Relaxed structures: Cmcm BaPd(010) on R-3m Y2C(0001)

5 cells of BaPd(010) on 9 of Y2C(0001), with [10-1] along [10-10]; the film is strained by +3.3% and −2.9% in the plane and +0.1% along its normal. The learned potential PET-MAD placed the film on the substrate, for up to three pairs of terminations. DFT then relaxed up to 6 Å on each side of the interface, with the rest of the substrate held and the rest of the film rigid, and the same atoms of each slab alone.

The interface (20 Ba, 18 C, 20 Pd and 36 Y atoms), relaxed in r2SCAN+rVV10:
94
Lattice="0 6.253 0 -16.2458 -3.1265 0 0 0 34.56" pbc="T T F"
Y -16.229 -1.03 6.61
Y -12.618 -1.03 6.61
Y -9.008 -1.03 6.61
Y -5.398 -1.03 6.61
Y -14.424 2.097 6.61
Y -10.813 2.097 6.61
Y -7.203 2.097 6.61
Y -3.593 2.097 6.61
Y -1.788 5.223 6.61
C -14.426 -2.07 7.904
C -10.816 -2.07 7.904
C -16.231 1.056 7.904
C -12.621 1.056 7.904
C -9.011 1.056 7.904
C -5.401 1.056 7.904
C -1.791 1.056 7.904
C -7.206 4.183 7.904
C -3.596 4.183 7.904
Y -16.226 -3.114 9.289
Y -14.421 0.013 9.289
Y -10.811 0.013 9.289
Y -7.201 0.013 9.289
Y -3.59 0.013 9.289
Y -12.616 3.139 9.289
Y -9.006 3.139 9.289
Y -5.396 3.139 9.289
Y -1.785 3.139 9.289
Y -10.84 -2.07 12.64
Y -12.631 1.042 12.637
Y -9.044 1.039 12.633
Y -14.447 -2.089 12.654
Y -5.398 1.04 12.661
Y -1.81 1.037 12.673
Y -7.229 4.164 12.653
Y -3.619 4.165 12.674
Y -0.031 4.164 12.659
C -14.444 0.01 13.906
C -7.235 0.011 13.907
C -10.84 0.014 14.016
C -3.628 -0.004 14.029
C -12.646 3.123 13.994
C -9.035 3.122 13.986
C -5.431 3.117 13.995
C -1.806 3.122 14.027
C -0.005 6.242 13.99
Y -14.459 2.005 15.296
Y -7.226 2.005 15.296
Y -10.833 2.159 15.32
Y -16.224 -1.079 15.377
Y -12.618 -1.045 15.377
Y -9.066 -1.045 15.373
Y -3.55 2.122 15.395
Y -5.459 5.175 15.376
Y -1.881 5.248 15.395
Pd -14.274 0.201 17.478
Pd -7.464 0.209 17.48
Pd -1.412 0.819 17.528
Pd -4.045 3.931 17.531
Pd -10.84 3.985 17.491
Ba -14.117 -2.662 18.83
Ba -10.856 0.589 18.834
Ba -4.4 0.599 18.85
Ba -7.603 3.596 18.83
Ba -1.081 3.735 18.856
Pd -15.743 -1.024 21.39
Pd -9.258 -1.011 21.363
Pd -12.51 2.117 21.417
Pd -6.025 2.127 21.433
Pd -2.763 5.242 21.407
Ba -12.508 -1.01 22.102
Ba -6.017 -1.003 22.112
Ba -2.751 2.119 22.117
Ba -15.753 2.113 22.166
Ba -9.268 2.123 22.156
Ba -15.758 -1.007 24.711
Ba -9.259 -1.007 24.711
Ba -12.509 2.119 24.711
Ba -6.01 2.119 24.711
Ba -2.761 5.246 24.711
Pd -12.506 -1.001 25.539
Pd -6.008 -1.001 25.539
Pd -15.755 2.125 25.539
Pd -9.257 2.125 25.539
Pd -2.758 2.125 25.539
Pd -14.126 -2.572 27.055
Pd -10.877 0.554 27.055
Pd -4.379 0.554 27.055
Pd -7.628 3.681 27.055
Pd -1.13 3.681 27.055
Ba -14.13 0.557 28.045
Ba -7.632 0.557 28.045
Ba -1.134 0.557 28.045
Ba -10.881 3.683 28.045
Ba -4.383 3.683 28.045

The strained slab of Cmcm BaPd(010) alone (20 Ba and 20 Pd atoms), relaxed in r2SCAN+rVV10:
40
Lattice="0 6.253 0 -16.2458 -3.1265 0 0 0 22.4" pbc="T T F"
Ba -14.139 -2.568 6.556
Ba -10.89 0.558 6.555
Ba -4.392 0.558 6.556
Ba -7.641 3.685 6.556
Ba -1.144 3.684 6.557
Pd -14.135 0.558 7.521
Pd -7.638 0.556 7.521
Pd -1.143 0.557 7.522
Pd -10.892 3.682 7.519
Pd -4.393 3.681 7.521
Pd -15.765 -1.002 9.082
Pd -9.269 -1.004 9.081
Pd -12.516 2.124 9.087
Pd -6.019 2.122 9.086
Pd -2.771 5.248 9.083
Ba -12.516 -1.005 9.902
Ba -6.018 -1.005 9.903
Ba -15.765 2.122 9.902
Ba -9.268 2.122 9.902
Ba -2.769 2.122 9.902
Ba -15.767 -1.006 12.47
Ba -9.269 -1.006 12.47
Ba -12.518 2.121 12.47
Ba -6.02 2.121 12.47
Ba -2.771 5.247 12.47
Pd -12.515 -1 13.298
Pd -6.017 -1 13.298
Pd -15.765 2.127 13.298
Pd -9.266 2.127 13.298
Pd -2.768 2.127 13.298
Pd -14.136 -2.571 14.814
Pd -10.887 0.556 14.814
Pd -4.388 0.556 14.814
Pd -7.638 3.682 14.814
Pd -1.139 3.682 14.814
Ba -14.14 0.559 15.804
Ba -7.642 0.559 15.804
Ba -1.143 0.559 15.804
Ba -10.891 3.685 15.804
Ba -4.393 3.685 15.804
